Relaxed structures from a DFT study of a free-standing 1.72 nm diameter [110] nanowire of Pt (Fm-3m); 43 atoms per repeat

They can include metastable forms, forms that only their symmetry keeps from distorting, and reference structures, such as a clean host or a free molecule. Many lattices were held, and may come from another functional.

A wire (43 Pt atoms), relaxed in PBEsol:
43
Lattice="2.7698 0 0 0 27.6 0 0 -13.8 23.9023" pbc="T F F"
Pt 1.385 4.663 5.118
Pt 0 6.962 5.061
Pt 1.385 9.256 5.14
Pt 0 2.353 5.374
Pt 0 11.561 5.36
Pt 0 5.382 7.419
Pt 1.385 7.689 7.408
Pt 1.385 3.065 7.535
Pt 0 10.046 7.502
Pt 1.385 12.537 7.46
Pt 0 0.701 7.567
Pt 0 13.376 9.597
Pt 0 3.784 9.747
Pt 1.385 6.131 9.697
Pt 0 8.506 9.681
Pt 1.385 10.92 9.694
Pt 1.385 1.459 9.806
Pt 0 -0.817 9.856
Pt 1.385 14.088 11.783
Pt 1.385 9.282 11.925
Pt 0 11.679 11.872
Pt 0 2.121 12.03
Pt 1.385 4.518 11.977
Pt 0 6.9 11.951
Pt 1.385 -0.288 12.119
Pt 0 14.617 14.047
Pt 1.385 12.341 14.096
Pt 1.385 2.88 14.209
Pt 0 5.294 14.222
Pt 1.385 7.669 14.205
Pt 0 10.016 14.155
Pt 0 0.424 14.306
Pt 0 13.099 16.335
Pt 1.385 1.263 16.442
Pt 0 3.754 16.4
Pt 1.385 10.735 16.367
Pt 1.385 6.111 16.494
Pt 0 8.418 16.483
Pt 0 2.239 18.542
Pt 0 11.447 18.529
Pt 1.385 4.544 18.763
Pt 0 6.838 18.842
Pt 1.385 9.137 18.785
